Relaxed crystal structures

PaTe5 (Cmcm), relaxed in vdW-DF-cx:
{"group": "Cmcm", "cell": {"a": 4.194, "b": 14.318, "c": 14.076}, "sites": [["Pa", "4c", 0, 0.1945, 0.25], ["Te", "4c", 0, 0.8477, 0.25], ["Te", "8f", 0, 0.298, 0.0627], ["Te", "8f", 0, 0.4285, 0.6485]]}

Cu2PaTe3 (Cmcm), relaxed in vdW-DF-cx:
{"group": "Cmcm", "cell": {"a": 4.222, "b": 14.222, "c": 9.852}, "sites": [["Pa", "4c", 0, 0.2613, 0.25], ["Te", "4c", 0, 0.9218, 0.25], ["Te", "8f", 0, 0.6554, 0.0665], ["Cu", "8f", 0, 0.4779, 0.1202]]}

PaPo2Te3 (Cmcm), relaxed in vdW-DF-cx:
{"group": "Cmcm", "cell": {"a": 4.08, "b": 12.232, "c": 15.358}, "sites": [["Pa", "4c", 0, 0.1216, 0.25], ["Te", "4c", 0, 0.8208, 0.25], ["Po", "8f", 0, 0.2814, 0.0763], ["Te", "8f", 0, 0.4587, 0.6186]]}

PaTe5 (Cmcm), relaxed in vdW-DF-cx:
{"group": "Cmcm", "cell": {"a": 4.053, "b": 12.041, "c": 14.928}, "sites": [["Pa", "4c", 0, 0.121, 0.25], ["Te", "4c", 0, 0.8226, 0.25], ["Te", "8f", 0, 0.2754, 0.0783], ["Te", "8f", 0, 0.4627, 0.6155]]}

TaPo2Te3 (Cmcm), relaxed in vdW-DF-cx:
{"group": "Cmcm", "cell": {"a": 3.705, "b": 13.605, "c": 14.629}, "sites": [["Ta", "4c", 0, 0.1986, 0.25], ["Te", "4c", 0, 0.8586, 0.25], ["Po", "8f", 0, 0.3135, 0.0685], ["Te", "8f", 0, 0.4112, 0.6456]]}

HfPo2Te3 (Cmcm), relaxed in vdW-DF-cx:
{"group": "Cmcm", "cell": {"a": 3.98, "b": 14.348, "c": 14.261}, "sites": [["Hf", "4c", 0, 0.1905, 0.25], ["Te", "4c", 0, 0.8432, 0.25], ["Po", "8f", 0, 0.2999, 0.0653], ["Te", "8f", 0, 0.4231, 0.6515]]}

PaTe (Cmcm), relaxed in vdW-DF-cx:
{"group": "Cmcm", "cell": {"a": 3.657, "b": 11.4, "c": 5.02}, "sites": [["Pa", "4c", 0, 0.1252, 0.25], ["Te", "4c", 0, 0.3949, 0.25]]}

ThPa2Te3 (Cmcm), relaxed in vdW-DF-cx:
{"group": "Cmcm", "cell": {"a": 3.711, "b": 11.527, "c": 15.271}, "sites": [["Th", "4c", 0, 0.1365, 0.25], ["Te", "4c", 0, 0.4061, 0.25], ["Pa", "8f", 0, 0.8814, 0.0854], ["Te", "8f", 0, 0.6112, 0.0785]]}

PaTe5 (Cmcm), relaxed in r2SCAN+rVV10:
{"group": "Cmcm", "cell": {"a": 4.151, "b": 14.544, "c": 13.775}, "sites": [["Pa", "4c", 0, 0.1438, 0.25], ["Te", "4c", 0, 0.8056, 0.25], ["Te", "8f", 0, 0.28, 0.0688], ["Te", "8f", 0, 0.4592, 0.6307]]}

WTe5 (Cmcm), relaxed in vdW-DF-cx:
{"group": "Cmcm", "cell": {"a": 3.513, "b": 12.643, "c": 16.058}, "sites": [["W", "4c", 0, 0.2087, 0.25], ["Te", "4c", 0, 0.877, 0.25], ["Te", "8f", 0, 0.298, 0.0898], ["Te", "8f", 0, 0.4048, 0.6491]]}

BiSn2Te3 (Cmcm), relaxed in vdW-DF-cx:
{"group": "Cmcm", "cell": {"a": 4.323, "b": 12.326, "c": 13.818}, "sites": [["Bi", "4c", 0, 0.1143, 0.25], ["Te", "4c", 0, 0.3635, 0.25], ["Sn", "8f", 0, 0.8835, 0.0857], ["Te", "8f", 0, 0.639, 0.0839]]}

PaTe5 (Cmcm), relaxed in r2SCAN+rVV10:
{"group": "Cmcm", "cell": {"a": 4.241, "b": 14.75, "c": 14.182}, "sites": [["Pa", "4c", 0, 0.192, 0.25], ["Te", "4c", 0, 0.84, 0.25], ["Te", "8f", 0, 0.2932, 0.0633], ["Te", "8f", 0, 0.4308, 0.6514]]}
